Relaxed structures from a DFT study of Ge2H6 adsorbed on bare Cu(111)

They can include metastable forms and reference structures, such as a clean host or a free molecule. Learned potentials proposed many of the starting structures, and made any amorphous part.

A slab (Cu64Ge2H6), relaxed in r2SCAN+rVV10 with the first 32 atoms held:
72
Lattice="10.07 0 0 -5.035 8.7209 0 0 0 27" pbc="T T F"
Cu 0 1.454 5
Cu 2.518 1.454 5
Cu 5.035 1.454 5
Cu 7.553 1.454 5
Cu -1.259 3.634 5
Cu 1.259 3.634 5
Cu 3.776 3.634 5
Cu 6.294 3.634 5
Cu -2.518 5.814 5
Cu 0 5.814 5
Cu 2.518 5.814 5
Cu 5.035 5.814 5
Cu -3.776 7.994 5
Cu -1.259 7.994 5
Cu 1.259 7.994 5
Cu 3.776 7.994 5
Cu 1.259 0.727 7.056
Cu 3.776 0.727 7.056
Cu 6.294 0.727 7.056
Cu 8.811 0.727 7.056
Cu 0 2.907 7.056
Cu 2.518 2.907 7.056
Cu 5.035 2.907 7.056
Cu 7.553 2.907 7.056
Cu -1.259 5.087 7.056
Cu 1.259 5.087 7.056
Cu 3.776 5.087 7.056
Cu 6.294 5.087 7.056
Cu -2.518 7.267 7.056
Cu 0 7.267 7.056
Cu 2.518 7.267 7.056
Cu 5.035 7.267 7.056
Cu 2.491 0.037 9.105
Cu 5.009 0.028 9.096
Cu 7.522 0.028 9.101
Cu 10.042 0.038 9.111
Cu 1.215 2.183 9.149
Cu 3.738 2.207 9.091
Cu 6.278 2.203 9.096
Cu -0.029 4.368 9.093
Cu 2.48 4.374 9.09
Cu 5.004 4.388 9.077
Cu 7.526 4.379 9.087
Cu -1.29 6.559 9.089
Cu 1.228 6.555 9.091
Cu 3.744 6.569 9.093
Cu 6.263 6.566 9.089
Cu 8.789 2.182 9.153
Cu 4.992 1.485 11.108
Cu -1.316 3.7 11.113
Cu 1.207 3.692 11.122
Cu 3.749 3.708 11.095
Cu 6.239 3.703 11.101
Cu -2.561 5.849 11.13
Cu -0.046 5.836 11.128
Cu 2.474 5.849 11.121
Cu 4.995 5.86 11.125
Cu -3.805 8.001 11.106
Cu -1.287 7.992 11.109
Cu 1.2 7.986 11.102
Cu 3.742 8.008 11.116
Cu 2.536 1.482 11.18
Cu 7.446 1.487 11.191
Cu -0.041 1.488 11.343
H 6.944 1.339 12.789
H 3.06 1.654 12.771
Ge 8.576 1.167 13.269
Ge 1.428 1.825 13.262
H 1.48 3.163 14.009
H 3.496 8.558 14.032
H 1.406 0.717 14.326
H 8.604 2.285 14.322

A slab (Cu64Ge2H6), relaxed in r2SCAN+rVV10 with the first 32 atoms held:
72
Lattice="10.07 0 0 -5.035 8.7209 0 0 0 27" pbc="T T F"
Cu 0 1.454 5
Cu 2.518 1.454 5
Cu 5.035 1.454 5
Cu 7.553 1.454 5
Cu -1.259 3.634 5
Cu 1.259 3.634 5
Cu 3.776 3.634 5
Cu 6.294 3.634 5
Cu -2.518 5.814 5
Cu 0 5.814 5
Cu 2.518 5.814 5
Cu 5.035 5.814 5
Cu -3.776 7.994 5
Cu -1.259 7.994 5
Cu 1.259 7.994 5
Cu 3.776 7.994 5
Cu 1.259 0.727 7.056
Cu 3.776 0.727 7.056
Cu 6.294 0.727 7.056
Cu 8.811 0.727 7.056
Cu 0 2.907 7.056
Cu 2.518 2.907 7.056
Cu 5.035 2.907 7.056
Cu 7.553 2.907 7.056
Cu -1.259 5.087 7.056
Cu 1.259 5.087 7.056
Cu 3.776 5.087 7.056
Cu 6.294 5.087 7.056
Cu -2.518 7.267 7.056
Cu 0 7.267 7.056
Cu 2.518 7.267 7.056
Cu 5.035 7.267 7.056
Cu 2.49 0.036 9.1
Cu 5.01 0.028 9.094
Cu 7.524 0.026 9.101
Cu 10.045 0.038 9.108
Cu 3.738 2.206 9.086
Cu 6.28 2.204 9.095
Cu 8.788 2.183 9.145
Cu -0.019 4.369 9.111
Cu 2.478 4.373 9.099
Cu 5.004 4.389 9.076
Cu 7.527 4.382 9.083
Cu -1.293 6.559 9.082
Cu 1.229 6.554 9.092
Cu 3.747 6.568 9.088
Cu 6.264 6.57 9.088
Cu 1.215 2.202 9.187
Cu 5.002 1.48 11.103
Cu -1.329 3.697 11.104
Cu 3.767 3.701 11.088
Cu 6.242 3.701 11.1
Cu -2.565 5.849 11.128
Cu -0.064 5.868 11.121
Cu 2.492 5.88 11.112
Cu 5 5.859 11.121
Cu -3.805 7.999 11.116
Cu -1.285 7.99 11.11
Cu 1.202 7.994 11.105
Cu 3.747 8.01 11.112
Cu 2.557 1.434 11.164
Cu 7.446 1.476 11.19
Cu 1.212 3.774 11.194
Cu -0.058 1.466 11.315
H 3.014 1.821 12.748
H 6.946 1.301 12.79
H 1.496 3.864 12.9
Ge 1.381 2.212 13.07
Ge 8.587 1.25 13.27
H 3.578 8.699 14.126
H 8.562 2.442 14.243
H 1.394 2.049 14.592

A slab (Cu64Ge2H6), relaxed in r2SCAN+rVV10 with the first 32 atoms held:
72
Lattice="10.07 0 0 -5.035 8.7209 0 0 0 27" pbc="T T F"
Cu 0 1.454 5
Cu 2.518 1.454 5
Cu 5.035 1.454 5
Cu 7.553 1.454 5
Cu -1.259 3.634 5
Cu 1.259 3.634 5
Cu 3.776 3.634 5
Cu 6.294 3.634 5
Cu -2.518 5.814 5
Cu 0 5.814 5
Cu 2.518 5.814 5
Cu 5.035 5.814 5
Cu -3.776 7.994 5
Cu -1.259 7.994 5
Cu 1.259 7.994 5
Cu 3.776 7.994 5
Cu 1.259 0.727 7.056
Cu 3.776 0.727 7.056
Cu 6.294 0.727 7.056
Cu 8.811 0.727 7.056
Cu 0 2.907 7.056
Cu 2.518 2.907 7.056
Cu 5.035 2.907 7.056
Cu 7.553 2.907 7.056
Cu -1.259 5.087 7.056
Cu 1.259 5.087 7.056
Cu 3.776 5.087 7.056
Cu 6.294 5.087 7.056
Cu -2.518 7.267 7.056
Cu 0 7.267 7.056
Cu 2.518 7.267 7.056
Cu 5.035 7.267 7.056
Cu 2.481 0.02 9.093
Cu 5.002 0.008 9.098
Cu 7.529 0.019 9.084
Cu 10.04 0.021 9.081
Cu 1.24 2.209 9.136
Cu 3.742 2.188 9.099
Cu 6.27 2.197 9.089
Cu 8.789 2.211 9.108
Cu 2.469 4.369 9.109
Cu 5.002 4.378 9.082
Cu 7.537 4.37 9.102
Cu -1.284 6.545 9.087
Cu 1.222 6.554 9.097
Cu 3.74 6.556 9.087
Cu 6.258 6.552 9.074
Cu -0.026 4.37 9.187
Cu -0.062 1.439 11.101
Cu 5.026 1.479 11.105
Cu 7.501 1.46 11.12
Cu 3.749 3.673 11.11
Cu 6.215 3.655 11.116
Cu 4.975 5.835 11.124
Cu -2.608 5.855 11.083
Cu 2.493 5.86 11.114
Cu -3.849 7.991 11.096
Cu -1.303 8.028 11.111
Cu 3.731 8.015 11.126
Cu 1.244 8.051 11.107
Cu 2.509 1.426 11.178
Cu -1.389 3.615 11.203
Cu -0.032 5.937 11.167
Cu 1.244 3.645 11.299
H -0.54 6.165 12.748
H 2.818 0.997 12.766
H -1.525 3.796 12.933
Ge -0.058 4.547 13.084
Ge 1.951 2.401 13.269
H 0.915 1.724 14.181
H 2.986 3.072 14.179
H 0.089 4.661 14.604

A slab (Cu64Ge2H6), relaxed in r2SCAN+rVV10 with the first 32 atoms held:
72
Lattice="10.07 0 0 -5.035 8.7209 0 0 0 27" pbc="T T F"
Cu 0 1.454 5
Cu 2.518 1.454 5
Cu 5.035 1.454 5
Cu 7.553 1.454 5
Cu -1.259 3.634 5
Cu 1.259 3.634 5
Cu 3.776 3.634 5
Cu 6.294 3.634 5
Cu -2.518 5.814 5
Cu 0 5.814 5
Cu 2.518 5.814 5
Cu 5.035 5.814 5
Cu -3.776 7.994 5
Cu -1.259 7.994 5
Cu 1.259 7.994 5
Cu 3.776 7.994 5
Cu 1.259 0.727 7.056
Cu 3.776 0.727 7.056
Cu 6.294 0.727 7.056
Cu 8.811 0.727 7.056
Cu 0 2.907 7.056
Cu 2.518 2.907 7.056
Cu 5.035 2.907 7.056
Cu 7.553 2.907 7.056
Cu -1.259 5.087 7.056
Cu 1.259 5.087 7.056
Cu 3.776 5.087 7.056
Cu 6.294 5.087 7.056
Cu -2.518 7.267 7.056
Cu 0 7.267 7.056
Cu 2.518 7.267 7.056
Cu 5.035 7.267 7.056
Cu 2.478 0.022 9.088
Cu 4.999 0.023 9.088
Cu 7.516 0.023 9.09
Cu 10.031 0.023 9.089
Cu 1.22 2.201 9.092
Cu 3.738 2.201 9.096
Cu 6.257 2.201 9.093
Cu 8.773 2.198 9.087
Cu -0.037 4.391 9.107
Cu 2.479 4.383 9.094
Cu 4.999 4.383 9.094
Cu 7.512 4.391 9.108
Cu -1.298 6.55 9.136
Cu 1.213 6.561 9.105
Cu 3.738 6.567 9.085
Cu 6.263 6.561 9.107
Cu -0.05 1.482 11.128
Cu 2.469 1.486 11.128
Cu 4.984 1.486 11.129
Cu 7.504 1.482 11.127
Cu -1.306 3.638 11.103
Cu 1.22 3.647 11.118
Cu 6.233 3.647 11.116
Cu 3.727 3.659 11.128
Cu 2.488 5.844 11.112
Cu 4.964 5.842 11.11
Cu -3.832 8.046 11.114
Cu -1.31 8.044 11.102
Cu 1.216 8.044 11.112
Cu 3.726 8.027 11.121
Cu -2.59 5.838 11.191
Cu -0.027 5.836 11.191
H -3.019 5.491 12.871
H 0.381 5.535 12.898
H 0.434 7.849 13.938
H -3.177 7.77 13.988
Ge -2.542 6.389 14.097
Ge -0.133 6.442 14.097
H -3.102 5.653 15.318
H 0.46 5.778 15.344

A slab (Cu64Ge2H6), relaxed in r2SCAN+rVV10 with the first 32 atoms held:
72
Lattice="10.07 0 0 -5.035 8.7209 0 0 0 27" pbc="T T F"
Cu 0 1.454 5
Cu 2.518 1.454 5
Cu 5.035 1.454 5
Cu 7.553 1.454 5
Cu -1.259 3.634 5
Cu 1.259 3.634 5
Cu 3.776 3.634 5
Cu 6.294 3.634 5
Cu -2.518 5.814 5
Cu 0 5.814 5
Cu 2.518 5.814 5
Cu 5.035 5.814 5
Cu -3.776 7.994 5
Cu -1.259 7.994 5
Cu 1.259 7.994 5
Cu 3.776 7.994 5
Cu 1.259 0.727 7.056
Cu 3.776 0.727 7.056
Cu 6.294 0.727 7.056
Cu 8.811 0.727 7.056
Cu 0 2.907 7.056
Cu 2.518 2.907 7.056
Cu 5.035 2.907 7.056
Cu 7.553 2.907 7.056
Cu -1.259 5.087 7.056
Cu 1.259 5.087 7.056
Cu 3.776 5.087 7.056
Cu 6.294 5.087 7.056
Cu -2.518 7.267 7.056
Cu 0 7.267 7.056
Cu 2.518 7.267 7.056
Cu 5.035 7.267 7.056
Cu 2.48 0.024 9.078
Cu 5.016 0.01 9.113
Cu 7.519 0.002 9.123
Cu 10.033 0.018 9.088
Cu 1.228 2.221 9.103
Cu 3.74 2.199 9.091
Cu 6.262 2.194 9.097
Cu 8.784 2.193 9.091
Cu -0.026 4.383 9.108
Cu 2.494 4.388 9.09
Cu 4.999 4.389 9.105
Cu 7.527 4.381 9.098
Cu 3.724 6.549 9.084
Cu -1.278 6.554 9.104
Cu 6.251 6.569 9.091
Cu 1.227 6.554 9.173
Cu -0.035 1.485 11.115
Cu 2.474 1.481 11.125
Cu 4.99 1.493 11.126
Cu 7.523 1.486 11.12
Cu -1.316 3.628 11.111
Cu 3.758 3.624 11.124
Cu 6.256 3.654 11.13
Cu -2.602 5.839 11.11
Cu -3.804 8.043 11.117
Cu -1.329 8.042 11.105
Cu 3.767 8.022 11.141
Cu 1.249 3.656 11.155
Cu -0.137 5.835 11.191
Cu 2.52 5.804 11.223
Cu 5.003 5.839 11.15
Cu 1.202 8.065 11.205
H 3.811 6.6 12.088
H -0.433 5.686 12.868
H 1.24 8.397 12.991
Ge 1.151 5.217 13.175
Ge 1.608 7.393 14.173
H 0.897 4.172 14.27
H 3.066 7.676 14.524
H 0.69 7.798 15.336

A slab (Cu64Ge2H6), relaxed in rev-vdW-DF2 with the first 32 atoms held:
72
Lattice="10.204 0 0 -5.102 8.8369 0 0 0 27.3591" pbc="T T F"
Cu 0 1.473 5.066
Cu 2.551 1.473 5.066
Cu 5.102 1.473 5.066
Cu 7.653 1.473 5.066
Cu -1.276 3.682 5.066
Cu 1.276 3.682 5.066
Cu 3.826 3.682 5.066
Cu 6.378 3.682 5.066
Cu -2.551 5.891 5.066
Cu 0 5.891 5.066
Cu 2.551 5.891 5.066
Cu 5.102 5.891 5.066
Cu -3.826 8.1 5.066
Cu -1.276 8.1 5.066
Cu 1.276 8.1 5.066
Cu 3.826 8.1 5.066
Cu 1.276 0.737 7.15
Cu 3.826 0.737 7.15
Cu 6.378 0.737 7.15
Cu 8.928 0.737 7.15
Cu 0 2.946 7.15
Cu 2.551 2.946 7.15
Cu 5.102 2.946 7.15
Cu 7.653 2.946 7.15
Cu -1.276 5.155 7.15
Cu 1.276 5.155 7.15
Cu 3.826 5.155 7.15
Cu 6.378 5.155 7.15
Cu -2.551 7.364 7.15
Cu 0 7.364 7.15
Cu 2.552 7.364 7.15
Cu 5.102 7.364 7.15
Cu 2.526 0.037 9.224
Cu 5.077 0.026 9.212
Cu 7.625 0.029 9.219
Cu 10.178 0.04 9.23
Cu 3.789 2.236 9.209
Cu 6.364 2.231 9.214
Cu -0.028 4.426 9.209
Cu 2.516 4.432 9.207
Cu 5.073 4.446 9.194
Cu 7.628 4.437 9.204
Cu -1.305 6.644 9.207
Cu 1.246 6.64 9.208
Cu 3.796 6.655 9.209
Cu 6.349 6.652 9.206
Cu 1.232 2.211 9.27
Cu 8.909 2.209 9.275
Cu 5.061 1.502 11.25
Cu 3.802 3.757 11.239
Cu 6.325 3.751 11.247
Cu -3.854 8.106 11.249
Cu 1.219 8.09 11.246
Cu 2.572 1.501 11.324
Cu 7.548 1.504 11.336
Cu -1.329 3.749 11.256
Cu 1.228 3.741 11.26
Cu -2.592 5.925 11.278
Cu -0.044 5.912 11.276
Cu 2.511 5.925 11.27
Cu 5.064 5.937 11.273
Cu -1.301 8.096 11.255
Cu 3.794 8.112 11.255
Cu -0.04 1.508 11.502
H 3.089 1.657 12.945
H 7.052 1.38 12.962
Ge 1.452 1.807 13.445
Ge 8.69 1.234 13.454
H 1.498 3.142 14.23
H 3.552 8.744 14.252
H 1.425 0.66 14.491
H 8.716 2.392 14.488

A slab (Cu64Ge2H6), relaxed in vdW-DF2 with the first 32 atoms held:
72
Lattice="10.6168 0 0 -5.3084 9.1944 0 0 0 28.4661" pbc="T T F"
Cu 0 1.533 5.271
Cu 2.655 1.533 5.271
Cu 5.308 1.533 5.271
Cu 7.963 1.533 5.271
Cu -1.327 3.831 5.271
Cu 1.327 3.831 5.271
Cu 3.981 3.831 5.271
Cu 6.636 3.831 5.271
Cu -2.655 6.13 5.271
Cu 0 6.13 5.271
Cu 2.655 6.13 5.271
Cu 5.308 6.13 5.271
Cu -3.981 8.428 5.271
Cu -1.327 8.428 5.271
Cu 1.327 8.428 5.271
Cu 3.981 8.428 5.271
Cu 1.327 0.766 7.439
Cu 3.981 0.766 7.439
Cu 6.636 0.766 7.439
Cu 9.289 0.766 7.439
Cu 0 3.065 7.439
Cu 2.655 3.065 7.439
Cu 5.308 3.065 7.439
Cu 7.963 3.065 7.439
Cu -1.327 5.363 7.439
Cu 1.327 5.363 7.439
Cu 3.981 5.363 7.439
Cu 6.636 5.363 7.439
Cu -2.655 7.662 7.439
Cu 0 7.662 7.439
Cu 2.655 7.662 7.439
Cu 5.308 7.662 7.439
Cu 2.638 0.033 9.601
Cu 5.279 0.032 9.6
Cu 7.945 0.013 9.587
Cu 10.593 0.013 9.586
Cu 1.298 2.29 9.639
Cu 3.959 2.315 9.562
Cu 6.621 2.293 9.635
Cu 9.269 2.311 9.582
Cu -0.017 4.611 9.577
Cu 2.649 4.596 9.593
Cu 5.272 4.598 9.598
Cu 7.936 4.609 9.572
Cu -1.35 6.909 9.579
Cu 1.305 6.903 9.579
Cu 3.958 6.94 9.617
Cu 6.612 6.903 9.575
Cu -1.351 3.872 11.709
Cu 1.28 3.865 11.722
Cu 6.636 3.866 11.718
Cu -2.682 6.145 11.745
Cu -0.022 6.144 11.746
Cu 2.629 6.141 11.725
Cu 5.285 6.149 11.727
Cu -3.988 8.427 11.706
Cu -1.351 8.408 11.726
Cu 1.283 8.428 11.704
Cu -0.036 1.541 11.789
Cu 2.646 1.55 11.792
Cu 7.954 1.538 11.796
Cu 5.257 1.558 11.79
Cu 3.957 3.838 11.786
Cu 3.954 8.455 11.804
Ge 9.236 0.802 14.085
Ge 3.991 2.24 14.082
H -0.142 1.526 14.685
H 2.751 1.526 14.692
H 5.233 1.547 14.713
H 7.993 1.51 14.698
H 3.976 3.681 14.666
H 3.937 8.567 14.697

A slab (Cu64Ge2H6), relaxed in RPBE with the first 32 atoms held:
72
Lattice="10.3882 0 0 -5.1941 8.9965 0 0 0 27.8532" pbc="T T F"
Cu 0 1.5 5.158
Cu 2.598 1.5 5.158
Cu 5.194 1.5 5.158
Cu 7.792 1.5 5.158
Cu -1.299 3.749 5.158
Cu 1.299 3.749 5.158
Cu 3.895 3.749 5.158
Cu 6.493 3.749 5.158
Cu -2.598 5.998 5.158
Cu 0 5.998 5.158
Cu 2.598 5.998 5.158
Cu 5.194 5.998 5.158
Cu -3.895 8.247 5.158
Cu -1.299 8.247 5.158
Cu 1.299 8.247 5.158
Cu 3.895 8.247 5.158
Cu 1.299 0.75 7.279
Cu 3.895 0.75 7.279
Cu 6.493 0.75 7.279
Cu 9.089 0.75 7.279
Cu 0 2.999 7.279
Cu 2.598 2.999 7.279
Cu 5.194 2.999 7.279
Cu 7.792 2.999 7.279
Cu -1.299 5.248 7.279
Cu 1.299 5.248 7.279
Cu 3.895 5.248 7.279
Cu 6.493 5.248 7.279
Cu -2.598 7.497 7.279
Cu 0 7.497 7.279
Cu 2.598 7.497 7.279
Cu 5.194 7.497 7.279
Cu 2.572 0.04 9.391
Cu 5.17 0.027 9.372
Cu 7.763 0.032 9.386
Cu 10.361 0.042 9.398
Cu 1.252 2.247 9.445
Cu 3.853 2.274 9.379
Cu 6.484 2.269 9.383
Cu -0.028 4.504 9.371
Cu 2.562 4.512 9.368
Cu 5.166 4.525 9.354
Cu 7.767 4.515 9.365
Cu -1.328 6.764 9.367
Cu 1.269 6.761 9.368
Cu 3.865 6.776 9.37
Cu 6.464 6.774 9.367
Cu 9.073 2.246 9.451
Cu 5.153 1.529 11.439
Cu 3.871 3.825 11.431
Cu 6.439 3.82 11.436
Cu -1.323 8.242 11.444
Cu 1.242 8.236 11.437
Cu -3.925 8.251 11.444
Cu 3.861 8.258 11.448
Cu 2.612 1.533 11.547
Cu -1.35 3.82 11.45
Cu 1.253 3.812 11.454
Cu -2.638 6.033 11.466
Cu -0.043 6.021 11.466
Cu 2.557 6.033 11.461
Cu 5.156 6.044 11.462
Cu 7.692 1.528 11.558
Cu -0.04 1.537 11.758
H 7.208 1.433 13.214
H 3.114 1.648 13.201
Ge 8.834 1.325 13.724
Ge 1.49 1.76 13.718
H 1.534 3.075 14.539
H 8.798 0.016 14.555
H 1.481 0.589 14.739
H 8.841 2.504 14.737

The free adsorbate (Ge2H6), relaxed in rev-vdW-DF2:
8
Ge2H6
Ge -0.622 -0.989 -0.307
H 0.1 -1.751 -1.432
H -2.029 -0.608 -0.801
H -0.768 -1.929 0.903
Ge 0.622 0.989 0.307
H 0.767 1.93 -0.903
H 2.029 0.608 0.799
H -0.099 1.75 1.433

The free adsorbate (Ge2H6), relaxed in vdW-DF2:
8
Ge2H6
Ge -0.634 -1.008 -0.313
H 0.087 -1.776 -1.441
H -2.046 -0.631 -0.809
H -0.783 -1.954 0.898
Ge 0.634 1.008 0.313
H 0.781 1.955 -0.898
H 2.047 0.631 0.807
H -0.086 1.775 1.443

The free adsorbate (Ge2H6), relaxed in RPBE:
8
Ge2H6
Ge -0.629 -1 -0.31
H 0.095 -1.764 -1.439
H -2.041 -0.619 -0.806
H -0.776 -1.944 0.903
Ge 0.629 1 0.31
H 0.775 1.945 -0.903
H 2.041 0.619 0.804
H -0.094 1.763 1.44

A slab (Cu64Ge2H6), relaxed in rev-vdW-DF2 with the first 32 atoms held:
72
Lattice="10.204 0 0 -5.102 8.8369 0 0 0 27.3591" pbc="T T F"
Cu 0 1.473 5.066
Cu 2.551 1.473 5.066
Cu 5.102 1.473 5.066
Cu 7.653 1.473 5.066
Cu -1.276 3.682 5.066
Cu 1.276 3.682 5.066
Cu 3.826 3.682 5.066
Cu 6.378 3.682 5.066
Cu -2.551 5.891 5.066
Cu 0 5.891 5.066
Cu 2.551 5.891 5.066
Cu 5.102 5.891 5.066
Cu -3.826 8.1 5.066
Cu -1.276 8.1 5.066
Cu 1.276 8.1 5.066
Cu 3.826 8.1 5.066
Cu 1.276 0.737 7.15
Cu 3.826 0.737 7.15
Cu 6.378 0.737 7.15
Cu 8.928 0.737 7.15
Cu 0 2.946 7.15
Cu 2.551 2.946 7.15
Cu 5.102 2.946 7.15
Cu 7.653 2.946 7.15
Cu -1.276 5.155 7.15
Cu 1.276 5.155 7.15
Cu 3.826 5.155 7.15
Cu 6.378 5.155 7.15
Cu -2.551 7.364 7.15
Cu 0 7.364 7.15
Cu 2.552 7.364 7.15
Cu 5.102 7.364 7.15
Cu 2.515 0.022 9.196
Cu 5.084 0.009 9.229
Cu 7.622 0.002 9.238
Cu 10.169 0.017 9.207
Cu 1.247 2.249 9.221
Cu 3.792 2.226 9.209
Cu 6.347 2.223 9.215
Cu 8.904 2.221 9.208
Cu -0.024 4.441 9.228
Cu 2.528 4.445 9.209
Cu 5.068 4.446 9.224
Cu 7.629 4.438 9.215
Cu -1.293 6.639 9.224
Cu 3.775 6.634 9.201
Cu 6.336 6.655 9.209
Cu 1.245 6.639 9.292
Cu -0.032 1.502 11.264
Cu 2.511 1.498 11.274
Cu 5.062 1.509 11.274
Cu 7.626 1.504 11.266
Cu -1.33 3.675 11.254
Cu 1.269 3.7 11.297
Cu 3.813 3.669 11.27
Cu 6.342 3.701 11.279
Cu -2.634 5.914 11.258
Cu -0.136 5.915 11.339
Cu 5.074 5.914 11.3
Cu -3.85 8.148 11.266
Cu -1.34 8.148 11.253
Cu 3.818 8.13 11.286
Cu 1.223 8.171 11.343
Cu 2.554 5.877 11.366
H 3.853 6.688 12.226
H -0.408 5.761 13.04
H 1.284 8.46 13.18
Ge 1.187 5.279 13.347
H 0.91 4.207 14.436
Ge 1.652 7.463 14.384
H 3.132 7.738 14.726
H 0.74 7.871 15.569

A slab (Cu64Ge2H6), relaxed in vdW-DF2 with the first 32 atoms held:
72
Lattice="10.6168 0 0 -5.3084 9.1944 0 0 0 28.4661" pbc="T T F"
Cu 0 1.533 5.271
Cu 2.655 1.533 5.271
Cu 5.308 1.533 5.271
Cu 7.963 1.533 5.271
Cu -1.327 3.831 5.271
Cu 1.327 3.831 5.271
Cu 3.981 3.831 5.271
Cu 6.636 3.831 5.271
Cu -2.655 6.13 5.271
Cu 0 6.13 5.271
Cu 2.655 6.13 5.271
Cu 5.308 6.13 5.271
Cu -3.981 8.428 5.271
Cu -1.327 8.428 5.271
Cu 1.327 8.428 5.271
Cu 3.981 8.428 5.271
Cu 1.327 0.766 7.439
Cu 3.981 0.766 7.439
Cu 6.636 0.766 7.439
Cu 9.289 0.766 7.439
Cu 0 3.065 7.439
Cu 2.655 3.065 7.439
Cu 5.308 3.065 7.439
Cu 7.963 3.065 7.439
Cu -1.327 5.363 7.439
Cu 1.327 5.363 7.439
Cu 3.981 5.363 7.439
Cu 6.636 5.363 7.439
Cu -2.655 7.662 7.439
Cu 0 7.662 7.439
Cu 2.655 7.662 7.439
Cu 5.308 7.662 7.439
Cu 2.627 0.013 9.569
Cu 5.284 0.012 9.577
Cu 7.957 0.002 9.601
Cu 10.588 0.004 9.591
Cu 1.307 2.34 9.602
Cu 3.955 2.307 9.575
Cu 6.612 2.312 9.587
Cu 9.271 2.306 9.583
Cu -0.015 4.608 9.592
Cu 2.636 4.628 9.612
Cu 5.283 4.625 9.598
Cu 7.943 4.61 9.582
Cu -1.327 6.899 9.6
Cu 1.327 6.899 9.615
Cu 3.933 6.893 9.578
Cu 6.6 6.914 9.591
Cu -0.027 1.546 11.725
Cu 2.629 1.545 11.734
Cu 5.286 1.547 11.745
Cu 7.942 1.546 11.739
Cu -1.372 3.832 11.718
Cu 3.983 3.796 11.711
Cu 6.614 3.847 11.743
Cu -2.686 6.142 11.728
Cu -1.356 8.448 11.733
Cu -3.974 8.463 11.729
Cu 1.27 8.485 11.714
Cu 1.3 3.843 11.78
Cu -0.032 6.145 11.776
Cu 5.294 6.136 11.777
Cu 3.958 8.464 11.78
Cu 2.582 6.118 11.949
H 4.003 6.949 12.622
Ge 1.368 5.356 14.135
H 1.222 3.865 14.586
H 0.015 6 14.583
H 4.482 5.697 15.345
H 3.221 7.866 15.382
Ge 3.11 6.346 15.64
H 2.746 6.109 17.127

A slab (Cu64Ge2H6), relaxed in RPBE with the first 32 atoms held:
72
Lattice="10.3882 0 0 -5.1941 8.9965 0 0 0 27.8532" pbc="T T F"
Cu 0 1.5 5.158
Cu 2.598 1.5 5.158
Cu 5.194 1.5 5.158
Cu 7.792 1.5 5.158
Cu -1.299 3.749 5.158
Cu 1.299 3.749 5.158
Cu 3.895 3.749 5.158
Cu 6.493 3.749 5.158
Cu -2.598 5.998 5.158
Cu 0 5.998 5.158
Cu 2.598 5.998 5.158
Cu 5.194 5.998 5.158
Cu -3.895 8.247 5.158
Cu -1.299 8.247 5.158
Cu 1.299 8.247 5.158
Cu 3.895 8.247 5.158
Cu 1.299 0.75 7.279
Cu 3.895 0.75 7.279
Cu 6.493 0.75 7.279
Cu 9.089 0.75 7.279
Cu 0 2.999 7.279
Cu 2.598 2.999 7.279
Cu 5.194 2.999 7.279
Cu 7.792 2.999 7.279
Cu -1.299 5.248 7.279
Cu 1.299 5.248 7.279
Cu 3.895 5.248 7.279
Cu 6.493 5.248 7.279
Cu -2.598 7.497 7.279
Cu 0 7.497 7.279
Cu 2.598 7.497 7.279
Cu 5.194 7.497 7.279
Cu 2.56 0.019 9.362
Cu 5.164 0.015 9.373
Cu 7.771 0.006 9.386
Cu 10.35 0.012 9.375
Cu 1.268 2.29 9.384
Cu 3.861 2.268 9.375
Cu 6.461 2.268 9.378
Cu 9.063 2.264 9.373
Cu -0.024 4.528 9.408
Cu 2.576 4.528 9.381
Cu 5.159 4.529 9.392
Cu 7.764 4.519 9.376
Cu 1.272 6.745 9.437
Cu -1.307 6.756 9.407
Cu 3.84 6.752 9.369
Cu 6.451 6.773 9.376
Cu -1.355 3.751 11.447
Cu 1.244 8.309 11.449
Cu -0.039 1.524 11.452
Cu 2.557 1.523 11.465
Cu 5.16 1.526 11.473
Cu 7.758 1.521 11.466
Cu 3.881 3.735 11.465
Cu 1.293 3.767 11.491
Cu 6.456 3.771 11.472
Cu -2.67 6.021 11.454
Cu 5.155 6.029 11.503
Cu -3.922 8.294 11.459
Cu -1.353 8.302 11.458
Cu 3.862 8.27 11.499
Cu 2.581 5.992 11.622
Cu -0.101 6.052 11.606
H 3.911 6.813 12.431
H -0.266 5.997 13.396
Ge 1.222 5.281 13.638
H 0.756 3.953 14.315
H 2.197 8.137 15.055
Ge 2.128 6.659 15.487
H 3.548 6.162 15.835
H 1.229 6.525 16.738
